Relaxed surfaces of Sc10Mg2Co7B16 (P6/mmm)

Miller indices refer to the conventional cell with roughly a = 6.3 Å, c = 11.5 Å. A slab's termination, or an adsorbate's site, needn't be the most stable one. Unless it was free, the lattice is the bulk crystal's, which may come from another functional.

A (0001) slab (16 B, 7 Co, 2 Mg and 10 Sc atoms, net moment 9.4 μB), relaxed in r2SCAN with the first 13 atoms held:
35
Lattice="6.3478 0 0 -3.1739 5.4973 0 0 0 24.1797" pbc="T T F"
Sc 0 0 10.967
Sc 3.174 0 10.967
Sc -1.587 2.749 10.967
Sc 1.587 2.749 10.967
B 1.595 0.921 12.708
B 4.753 0.921 12.708
B 0 1.842 12.708
B 3.174 1.832 12.75
B 0 3.665 12.75
B 3.174 3.656 12.708
B -1.579 4.576 12.708
B 1.579 4.576 12.708
Mg 0 0 14.317
Mg 0 0 7.539
Sc 3.174 0 7.506
Sc -1.587 2.749 7.506
Sc 1.587 2.749 7.506
B 1.594 0.92 9.211
B 4.754 0.92 9.211
B 0 1.841 9.211
B 3.174 1.832 9.184
B 0 3.665 9.184
B 3.174 3.657 9.211
B -1.58 4.577 9.211
B 1.58 4.577 9.211
Sc 3.174 0 14.446
Sc -1.587 2.749 14.446
Sc 1.587 2.749 14.446
Co 2.006 1.158 16.632
Co 4.342 1.158 16.632
Co 0 2.316 16.632
Co 3.174 3.181 16.632
Co -1.168 4.339 16.632
Co 1.168 4.339 16.632
Co 0 0 17.382
